Relaxed structures from a DFT study of the reaction SiH2Cl2(g) → SiHCl2* + H* (dissociative adsorption) at the two atoms of one dimer (bare Si and bare Si) on otherwise Cl-covered Si(001)-2×1

They can include metastable forms and reference structures, such as a clean host or a free molecule. Learned potentials proposed many of the starting structures, and made any amorphous part.

A slab (Cl16H34Si113), relaxed in r2SCAN+rVV10 with the first 64 atoms held:
163
Lattice="15.3748 0 0 0 15.3748 0 0 0 27.5" pbc="T T F"
H 1.922 0.789 6
H 5.766 0.789 6
H 9.609 0.789 6
H 13.453 0.789 6
H 1.922 3.055 6
H 5.766 3.055 6
H 9.609 3.055 6
H 13.453 3.055 6
H 1.922 4.633 6
H 5.766 4.633 6
H 9.609 4.633 6
H 13.453 4.633 6
H 1.922 6.899 6
H 5.766 6.899 6
H 9.609 6.899 6
H 13.453 6.899 6
H 1.922 8.476 6
H 5.766 8.476 6
H 9.609 8.476 6
H 13.453 8.476 6
H 1.922 10.742 6
H 5.766 10.742 6
H 9.609 10.742 6
H 13.453 10.742 6
H 1.922 12.32 6
H 5.766 12.32 6
H 9.609 12.32 6
H 13.453 12.32 6
H 1.922 14.586 6
H 5.766 14.586 6
H 9.609 14.586 6
H 13.453 14.586 6
Si 1.922 1.922 6.968
Si 5.766 1.922 6.968
Si 9.609 1.922 6.968
Si 13.453 1.922 6.968
Si 1.922 5.766 6.968
Si 5.766 5.766 6.968
Si 9.609 5.766 6.968
Si 13.453 5.766 6.968
Si 1.922 9.609 6.968
Si 5.766 9.609 6.968
Si 9.609 9.609 6.968
Si 13.453 9.609 6.968
Si 1.922 13.453 6.968
Si 5.766 13.453 6.968
Si 9.609 13.453 6.968
Si 13.453 13.453 6.968
Si 0 1.922 8.327
Si 3.844 1.922 8.327
Si 7.687 1.922 8.327
Si 11.531 1.922 8.327
Si 0 5.766 8.327
Si 3.844 5.766 8.327
Si 7.687 5.766 8.327
Si 11.531 5.766 8.327
Si 0 9.609 8.327
Si 3.844 9.609 8.327
Si 7.687 9.609 8.327
Si 11.531 9.609 8.327
Si 0 13.453 8.327
Si 3.844 13.453 8.327
Si 7.687 13.453 8.327
Si 11.531 13.453 8.327
Si 3.874 0 9.683
Si 7.657 0 9.686
Si 11.557 0 9.687
Si 15.341 0 9.686
Si 3.881 3.845 9.688
Si 7.655 3.842 9.682
Si 11.563 3.841 9.68
Si 15.345 3.844 9.685
Si 3.877 7.687 9.684
Si 7.653 7.687 9.683
Si 11.555 7.687 9.682
Si 15.345 7.687 9.683
Si 3.881 11.529 9.688
Si 7.656 11.533 9.682
Si 11.563 11.533 9.68
Si 15.345 11.531 9.685
Si 1.921 0 10.963
Si 9.607 0 10.974
Si 1.924 3.844 10.963
Si 9.611 3.835 10.954
Si 1.923 7.687 10.961
Si 9.604 7.687 10.963
Si 1.924 11.531 10.962
Si 9.611 11.539 10.954
Si 5.765 0 11.119
Si 13.448 0 11.122
Si 13.451 3.843 11.118
Si 5.772 3.853 11.129
Si 5.764 7.687 11.123
Si 13.449 7.687 11.111
Si 5.772 11.522 11.13
Si 13.451 11.532 11.118
Si 1.921 1.922 12.285
Si 9.604 1.925 12.292
Si 1.925 5.766 12.285
Si 9.575 5.754 12.271
Si 1.926 9.609 12.284
Si 9.575 9.62 12.271
Si 9.604 13.449 12.293
Si 1.921 13.453 12.285
Si 5.765 1.923 12.515
Si 13.448 1.924 12.52
Si 5.792 5.775 12.533
Si 13.45 5.771 12.511
Si 5.793 9.599 12.533
Si 13.45 9.604 12.511
Si 5.765 13.452 12.515
Si 13.448 13.451 12.52
Si 11.419 5.751 13.739
Si 11.42 9.625 13.739
Si 0.091 1.922 13.766
Si 3.75 1.923 13.766
Si 7.773 1.93 13.775
Si 11.434 1.926 13.778
Si 0.092 5.766 13.763
Si 3.759 5.768 13.763
Si 7.804 5.856 13.801
Si 7.804 9.519 13.801
Si 0.092 9.61 13.762
Si 3.759 9.607 13.762
Si 7.773 13.445 13.776
Si 11.434 13.449 13.778
Si 0.091 13.453 13.765
Si 3.75 13.453 13.766
Si 10.55 7.688 14.742
Si 0.712 0 14.978
Si 3.13 0 14.978
Si 8.391 0 14.982
Si 10.81 0 14.985
Si 0.712 3.844 14.976
Si 3.132 3.848 14.976
Si 8.365 3.882 14.959
Si 10.783 3.852 14.973
Si 0.715 7.688 14.972
Si 3.136 7.688 14.977
Si 0.713 11.531 14.975
Si 3.132 11.528 14.976
Si 8.366 11.493 14.96
Si 10.783 11.523 14.973
Si 8.228 7.688 15.271
Cl 0.006 -0.001 16.914
Cl 3.832 0 16.915
Cl 7.694 0 16.921
Cl 11.512 0.001 16.924
Cl 0.002 3.847 16.912
Cl 3.827 3.844 16.916
Cl 7.691 3.89 16.916
Cl 11.482 3.915 16.922
Cl 3.853 7.688 16.911
Cl 11.666 7.69 16.885
Cl 15.361 7.687 16.908
Cl 0.002 11.527 16.911
Cl 3.827 11.532 16.916
Cl 7.695 11.478 16.918
Cl 11.482 11.461 16.922
H 9.339 6.364 18.028
H 9.32 8.887 18.125
Si 10.047 7.622 18.284
Cl 11.004 7.562 20.073

A slab (Cl16H34Si113), relaxed in r2SCAN+rVV10 with the first 64 atoms held:
163
Lattice="15.3748 0 0 0 15.3748 0 0 0 27.5" pbc="T T F"
H 1.922 0.789 6
H 5.766 0.789 6
H 9.609 0.789 6
H 13.453 0.789 6
H 1.922 3.055 6
H 5.766 3.055 6
H 9.609 3.055 6
H 13.453 3.055 6
H 1.922 4.633 6
H 5.766 4.633 6
H 9.609 4.633 6
H 13.453 4.633 6
H 1.922 6.899 6
H 5.766 6.899 6
H 9.609 6.899 6
H 13.453 6.899 6
H 1.922 8.476 6
H 5.766 8.476 6
H 9.609 8.476 6
H 13.453 8.476 6
H 1.922 10.742 6
H 5.766 10.742 6
H 9.609 10.742 6
H 13.453 10.742 6
H 1.922 12.32 6
H 5.766 12.32 6
H 9.609 12.32 6
H 13.453 12.32 6
H 1.922 14.586 6
H 5.766 14.586 6
H 9.609 14.586 6
H 13.453 14.586 6
Si 1.922 1.922 6.968
Si 5.766 1.922 6.968
Si 9.609 1.922 6.968
Si 13.453 1.922 6.968
Si 1.922 5.766 6.968
Si 5.766 5.766 6.968
Si 9.609 5.766 6.968
Si 13.453 5.766 6.968
Si 1.922 9.609 6.968
Si 5.766 9.609 6.968
Si 9.609 9.609 6.968
Si 13.453 9.609 6.968
Si 1.922 13.453 6.968
Si 5.766 13.453 6.968
Si 9.609 13.453 6.968
Si 13.453 13.453 6.968
Si 0 1.922 8.327
Si 3.844 1.922 8.327
Si 7.687 1.922 8.327
Si 11.531 1.922 8.327
Si 0 5.766 8.327
Si 3.844 5.766 8.327
Si 7.687 5.766 8.327
Si 11.531 5.766 8.327
Si 0 9.609 8.327
Si 3.844 9.609 8.327
Si 7.687 9.609 8.327
Si 11.531 9.609 8.327
Si 0 13.453 8.327
Si 3.844 13.453 8.327
Si 7.687 13.453 8.327
Si 11.531 13.453 8.327
Si 3.874 0 9.683
Si 7.657 0 9.685
Si 11.558 0 9.685
Si 15.342 0 9.686
Si 3.881 3.846 9.688
Si 7.655 3.842 9.681
Si 11.564 3.842 9.68
Si 15.345 3.844 9.685
Si 3.878 7.687 9.684
Si 7.653 7.688 9.684
Si 11.554 7.687 9.683
Si 15.345 7.687 9.684
Si 3.881 11.529 9.688
Si 7.656 11.533 9.682
Si 11.564 11.533 9.68
Si 15.344 11.531 9.686
Si 1.921 0 10.963
Si 1.924 3.845 10.963
Si 9.61 3.835 10.95
Si 1.923 7.688 10.962
Si 9.604 7.687 10.965
Si 1.924 11.531 10.963
Si 9.612 11.538 10.953
Si 9.608 15.373 10.97
Si 5.764 0 11.118
Si 13.448 0 11.121
Si 13.45 3.845 11.12
Si 5.773 3.854 11.129
Si 5.764 7.688 11.124
Si 13.448 7.688 11.113
Si 5.773 11.522 11.129
Si 13.451 11.531 11.12
Si 1.921 1.922 12.286
Si 9.604 1.924 12.286
Si 1.925 5.767 12.286
Si 9.572 5.751 12.271
Si 1.926 9.609 12.286
Si 9.576 9.62 12.274
Si 9.604 13.449 12.29
Si 1.921 13.453 12.286
Si 5.765 1.923 12.512
Si 13.449 1.924 12.519
Si 5.794 5.775 12.534
Si 13.448 5.772 12.514
Si 5.794 9.601 12.534
Si 13.448 9.603 12.516
Si 5.765 13.452 12.514
Si 13.447 13.451 12.52
Si 11.415 5.755 13.74
Si 11.418 9.625 13.749
Si 0.091 1.922 13.766
Si 3.751 1.923 13.767
Si 7.775 1.928 13.768
Si 11.433 1.924 13.772
Si 0.091 5.767 13.766
Si 3.761 5.767 13.761
Si 7.804 5.862 13.807
Si 7.805 9.52 13.803
Si 0.092 9.609 13.764
Si 3.761 9.609 13.762
Si 7.774 13.445 13.772
Si 11.433 13.448 13.775
Si 0.091 13.453 13.766
Si 3.751 13.452 13.766
Si 10.529 7.689 14.739
Si 0.712 0 14.978
Si 3.131 0 14.979
Si 8.39 0 14.978
Si 10.809 0 14.982
Si 0.712 3.845 14.975
Si 3.132 3.848 14.976
Si 8.362 3.878 14.955
Si 10.782 3.85 14.964
Si 0.723 7.688 14.973
Si 3.141 7.688 14.974
Si 0.712 11.531 14.976
Si 3.132 11.528 14.977
Si 8.364 11.496 14.963
Si 10.782 11.527 14.978
Si 8.216 7.694 15.285
Cl 0.006 0 16.915
Cl 3.832 0.001 16.916
Cl 7.692 0 16.918
Cl 11.511 0.005 16.921
Cl 0.004 3.847 16.913
Cl 3.824 3.845 16.917
Cl 7.674 3.855 16.91
Cl 11.508 3.893 16.913
Cl 0.016 7.69 16.918
Cl 3.861 7.688 16.907
Cl 11.723 7.675 16.89
Cl 0.002 11.528 16.912
Cl 3.824 11.532 16.918
Cl 7.682 11.495 16.913
Cl 11.487 11.479 16.921
H 9.4 6.1 17.651
Si 10.318 7.008 18.344
Cl 9.376 8.637 19.072
H 11.19 6.406 19.361

A slab (Cl16H34Si113), relaxed in r2SCAN+rVV10 with the first 64 atoms held:
163
Lattice="15.3748 0 0 0 15.3748 0 0 0 27.5" pbc="T T F"
H 1.922 0.789 6
H 5.766 0.789 6
H 9.609 0.789 6
H 13.453 0.789 6
H 1.922 3.055 6
H 5.766 3.055 6
H 9.609 3.055 6
H 13.453 3.055 6
H 1.922 4.633 6
H 5.766 4.633 6
H 9.609 4.633 6
H 13.453 4.633 6
H 1.922 6.899 6
H 5.766 6.899 6
H 9.609 6.899 6
H 13.453 6.899 6
H 1.922 8.476 6
H 5.766 8.476 6
H 9.609 8.476 6
H 13.453 8.476 6
H 1.922 10.742 6
H 5.766 10.742 6
H 9.609 10.742 6
H 13.453 10.742 6
H 1.922 12.32 6
H 5.766 12.32 6
H 9.609 12.32 6
H 13.453 12.32 6
H 1.922 14.586 6
H 5.766 14.586 6
H 9.609 14.586 6
H 13.453 14.586 6
Si 1.922 1.922 6.968
Si 5.766 1.922 6.968
Si 9.609 1.922 6.968
Si 13.453 1.922 6.968
Si 1.922 5.766 6.968
Si 5.766 5.766 6.968
Si 9.609 5.766 6.968
Si 13.453 5.766 6.968
Si 1.922 9.609 6.968
Si 5.766 9.609 6.968
Si 9.609 9.609 6.968
Si 13.453 9.609 6.968
Si 1.922 13.453 6.968
Si 5.766 13.453 6.968
Si 9.609 13.453 6.968
Si 13.453 13.453 6.968
Si 0 1.922 8.327
Si 3.844 1.922 8.327
Si 7.687 1.922 8.327
Si 11.531 1.922 8.327
Si 0 5.766 8.327
Si 3.844 5.766 8.327
Si 7.687 5.766 8.327
Si 11.531 5.766 8.327
Si 0 9.609 8.327
Si 3.844 9.609 8.327
Si 7.687 9.609 8.327
Si 11.531 9.609 8.327
Si 0 13.453 8.327
Si 3.844 13.453 8.327
Si 7.687 13.453 8.327
Si 11.531 13.453 8.327
Si 3.875 0 9.684
Si 7.66 0 9.685
Si 11.565 0 9.682
Si 15.345 0 9.684
Si 3.874 3.845 9.686
Si 7.654 3.842 9.68
Si 11.561 3.844 9.684
Si 15.337 3.845 9.687
Si 3.874 7.687 9.684
Si 7.665 7.687 9.685
Si 11.564 7.687 9.686
Si 15.34 7.687 9.685
Si 3.874 11.53 9.686
Si 7.654 11.533 9.679
Si 11.563 11.532 9.682
Si 15.339 11.53 9.687
Si 1.923 -0.001 10.964
Si 9.615 0.001 10.963
Si 1.919 3.843 10.962
Si 9.604 3.84 10.956
Si 1.92 7.687 10.961
Si 9.614 7.686 10.971
Si 1.92 11.53 10.963
Si 9.606 11.538 10.951
Si 5.768 0 11.117
Si 13.455 0 11.119
Si 5.769 3.846 11.122
Si 13.446 3.853 11.129
Si 5.771 7.687 11.114
Si 13.453 7.687 11.126
Si 5.769 11.529 11.12
Si 13.448 11.523 11.127
Si 1.923 1.922 12.286
Si 9.618 1.923 12.282
Si 1.917 5.765 12.284
Si 9.641 5.755 12.286
Si 1.919 9.608 12.284
Si 9.643 9.622 12.276
Si 1.924 13.452 12.286
Si 9.62 13.453 12.281
Si 5.768 1.922 12.516
Si 13.452 1.923 12.514
Si 5.772 5.774 12.521
Si 13.426 5.773 12.536
Si 5.771 9.601 12.518
Si 13.43 9.603 12.531
Si 5.767 13.452 12.514
Si 13.454 13.452 12.514
Si 0.092 1.922 13.766
Si 3.753 1.921 13.767
Si 7.787 1.92 13.758
Si 11.442 1.931 13.771
Si 7.796 5.747 13.771
Si 0.085 5.768 13.764
Si 3.75 5.763 13.761
Si 11.417 5.848 13.811
Si 11.42 9.527 13.798
Si 0.086 9.606 13.764
Si 3.751 9.608 13.763
Si 7.8 9.624 13.758
Si 11.445 13.447 13.771
Si 0.094 13.452 13.766
Si 3.753 13.452 13.768
Si 7.787 13.459 13.755
Si 8.727 7.688 14.725
Si 0.713 0 14.979
Si 3.132 -0.001 14.98
Si 8.408 0 14.975
Si 10.826 0.001 14.977
Si 0.71 3.846 14.976
Si 3.128 3.844 14.978
Si 8.425 3.83 14.975
Si 10.847 3.873 14.973
Si 0.71 7.687 14.979
Si 3.131 7.685 14.97
Si 0.711 11.527 14.976
Si 3.131 11.528 14.978
Si 8.43 11.543 14.957
Si 10.849 11.5 14.961
Si 11.029 7.694 15.272
H 7.936 7.698 16.374
Cl 0.011 -0.001 16.916
Cl 3.836 -0.001 16.916
Cl 0.014 3.842 16.915
Cl 3.825 3.847 16.917
Cl 7.645 3.827 16.887
Cl 11.537 3.85 16.92
Cl 3.884 7.677 16.894
Cl 15.372 7.687 16.914
Cl 0.012 11.53 16.914
Cl 3.835 11.518 16.916
Cl 7.67 11.533 16.884
Cl 11.508 11.495 16.922
Cl 7.701 15.369 16.911
Cl 11.522 15.371 16.916
H 9.403 9.209 17.631
Si 8.489 8.074 17.788
Cl 9.397 6.438 18.526
Cl 6.829 8.53 18.845
